Relaxed surfaces of RhMg4LiF12 (I41md)

Miller indices refer to the conventional cell with roughly a = 6.6 Å, c = 18.4 Å. A slab's termination, or an adsorbate's site, needn't be the most stable one. Unless it was free, the lattice is the bulk crystal's, which may come from another functional.

A (100) slab with CO added as an adsorbate (1 C, 72 F, 6 Li, 24 Mg, 1 O and 6 Rh atoms), relaxed in r2SCAN with the first 66 atoms held:
110
Lattice="6.5578 0 0 0 18.3633 0 0 0 23.5969" pbc="T T F"
F 3.279 7.684 5.921
F 3.279 13.695 5.942
F 3.279 1.403 5.958
F 3.279 4.533 5.964
F 3.279 10.688 5.955
F 3.279 16.764 6.01
Li 3.279 15.26 6.921
Mg 3.279 2.92 7.035
Mg 3.279 6.032 7.049
F 1.256 6.107 7.073
F 5.302 6.107 7.073
F 1.247 9.154 7.101
F 5.311 9.154 7.101
F 1.281 0.002 7.249
F 5.277 0.002 7.249
F 1.298 3.109 7.202
F 5.26 3.109 7.202
Rh 3.279 9.177 7.177
F 1.226 12.187 7.151
F 5.332 12.187 7.151
Mg 3.279 12.339 7.183
Rh 0 13.82 7.222
F 1.201 15.336 7.192
F 5.357 15.336 7.192
Mg 3.279 18.276 7.157
Li 0 1.545 7.307
Mg 0 17.01 7.329
Mg 0 4.479 7.366
Mg 0 7.513 7.388
Mg 0 10.674 7.393
F 3.279 10.718 8.442
F 3.279 7.621 8.465
F 3.279 1.603 8.604
F 3.279 4.703 8.567
F 3.279 13.624 8.602
F 3.279 16.92 8.661
F 0 7.686 9.228
F 0 13.745 9.173
F 0 1.609 9.318
F 0 4.67 9.256
F 0 10.642 9.254
F 0 16.852 9.293
Rh 0 0.087 10.548
F 1.974 0.056 10.548
F 4.584 0.056 10.548
Mg 3.279 1.584 10.548
Mg 0 3.229 10.548
F 1.994 3.168 10.548
F 4.564 3.168 10.548
Rh 3.279 4.707 10.548
Li 0 6.12 10.548
F 2.017 6.224 10.548
F 4.541 6.224 10.548
Mg 3.279 7.778 10.548
Mg 0 9.089 10.548
F 1.956 9.171 10.548
F 4.602 9.171 10.548
Li 3.279 10.725 10.548
Mg 0 12.122 10.548
F 1.901 12.232 10.548
F 4.656 12.232 10.548
Mg 3.279 13.671 10.548
F 1.933 15.225 10.548
F 4.625 15.225 10.548
Mg 0 15.322 10.548
Mg 3.279 16.751 10.548
F 6.554 1.609 11.782
F 6.557 4.668 11.844
F 6.533 10.63 11.835
F 6.544 16.86 11.796
F 0 7.687 11.873
F 6.513 13.741 11.89
F 3.307 16.902 12.447
F 3.292 1.598 12.496
F 3.282 4.702 12.533
F 3.36 13.639 12.51
F 3.286 7.624 12.64
F 3.352 10.719 12.664
Mg 0.002 4.473 13.732
Mg 0.008 7.507 13.71
Mg 6.545 10.667 13.686
F 1.26 15.34 13.695
Mg 0.029 17.01 13.738
F 1.293 0.012 13.828
Li 0.003 1.543 13.789
F 1.263 12.149 13.804
F 1.3 3.104 13.9
F 5.264 3.103 13.905
Rh 3.287 9.178 13.926
Mg 3.302 12.341 13.906
Rh 0.092 13.816 13.944
F 5.286 18.339 13.885
Mg 3.281 6.025 14.049
F 1.259 6.099 14.026
F 5.304 6.108 14.034
F 5.317 9.146 14.018
F 1.253 9.162 13.987
F 5.422 15.325 13.993
Mg 3.287 18.257 13.965
Mg 3.282 2.911 14.061
F 5.373 12.211 14.072
Li 3.268 15.28 14.085
F 3.284 1.397 15.147
F 3.281 4.526 15.137
F 3.284 10.697 15.146
F 3.023 13.694 15.143
F 3.216 16.73 15.088
F 3.255 7.682 15.18
C 0.352 13.901 15.773
O 0.48 13.964 16.891

A (100) slab (72 F, 6 Li, 24 Mg and 6 Rh atoms), relaxed in r2SCAN with the first 66 atoms held:
108
Lattice="6.5578 0 0 0 18.3633 0 0 0 23.5969" pbc="T T F"
F 3.279 7.684 5.921
F 3.279 13.695 5.942
F 3.279 1.403 5.958
F 3.279 4.533 5.964
F 3.279 10.688 5.955
F 3.279 16.764 6.01
Li 3.279 15.26 6.921
Mg 3.279 2.92 7.035
Mg 3.279 6.032 7.049
F 1.256 6.107 7.073
F 5.302 6.107 7.073
F 1.247 9.154 7.101
F 5.311 9.154 7.101
F 1.281 0.002 7.249
F 5.277 0.002 7.249
F 1.298 3.109 7.202
F 5.26 3.109 7.202
Rh 3.279 9.177 7.177
F 1.226 12.187 7.151
F 5.332 12.187 7.151
Mg 3.279 12.339 7.183
Rh 0 13.82 7.222
F 1.201 15.336 7.192
F 5.357 15.336 7.192
Mg 3.279 18.276 7.157
Li 0 1.545 7.307
Mg 0 17.01 7.329
Mg 0 4.479 7.366
Mg 0 7.513 7.388
Mg 0 10.674 7.393
F 3.279 10.718 8.442
F 3.279 7.621 8.465
F 3.279 1.603 8.604
F 3.279 4.703 8.567
F 3.279 13.624 8.602
F 3.279 16.92 8.661
F 0 7.686 9.228
F 0 13.745 9.173
F 0 1.609 9.318
F 0 4.67 9.256
F 0 10.642 9.254
F 0 16.852 9.293
Rh 0 0.087 10.548
F 1.974 0.056 10.548
F 4.584 0.056 10.548
Mg 3.279 1.584 10.548
Mg 0 3.229 10.548
F 1.994 3.168 10.548
F 4.564 3.168 10.548
Rh 3.279 4.707 10.548
Li 0 6.12 10.548
F 2.017 6.224 10.548
F 4.541 6.224 10.548
Mg 3.279 7.778 10.548
Mg 0 9.089 10.548
F 1.956 9.171 10.548
F 4.602 9.171 10.548
Li 3.279 10.725 10.548
Mg 0 12.122 10.548
F 1.901 12.232 10.548
F 4.656 12.232 10.548
Mg 3.279 13.671 10.548
F 1.933 15.225 10.548
F 4.625 15.225 10.548
Mg 0 15.322 10.548
Mg 3.279 16.751 10.548
F 0.002 1.61 11.779
F 0 4.67 11.841
F 6.557 10.642 11.843
F 0 16.852 11.804
F 0 7.686 11.869
F 0 13.746 11.925
F 3.279 16.919 12.437
F 3.276 1.603 12.493
F 3.279 4.704 12.53
F 3.282 13.624 12.494
F 3.279 7.622 12.631
F 3.284 10.719 12.655
Mg 0 4.479 13.73
Mg 0.001 7.514 13.709
Mg 0.001 10.675 13.705
F 5.279 0.011 13.838
Li 0.003 1.546 13.789
Mg 6.55 17.01 13.768
F 1.298 3.109 13.896
F 5.26 3.109 13.894
Rh 3.28 9.178 13.92
F 1.229 12.186 13.943
Mg 3.28 12.34 13.914
Rh 0.004 13.821 13.876
F 1.202 15.34 13.903
F 5.358 15.333 13.91
Mg 3.282 18.277 13.941
F 1.283 18.356 13.857
Mg 3.279 6.033 14.048
F 1.257 6.107 14.024
F 5.302 6.108 14.023
F 1.248 9.155 13.995
F 5.312 9.155 13.997
F 5.335 12.19 13.95
Mg 3.28 2.92 14.061
Li 3.277 15.263 14.175
F 3.28 1.404 15.139
F 3.28 4.533 15.133
F 3.281 10.689 15.142
F 3.311 16.765 15.088
F 3.278 7.685 15.175
F 3.269 13.697 15.154
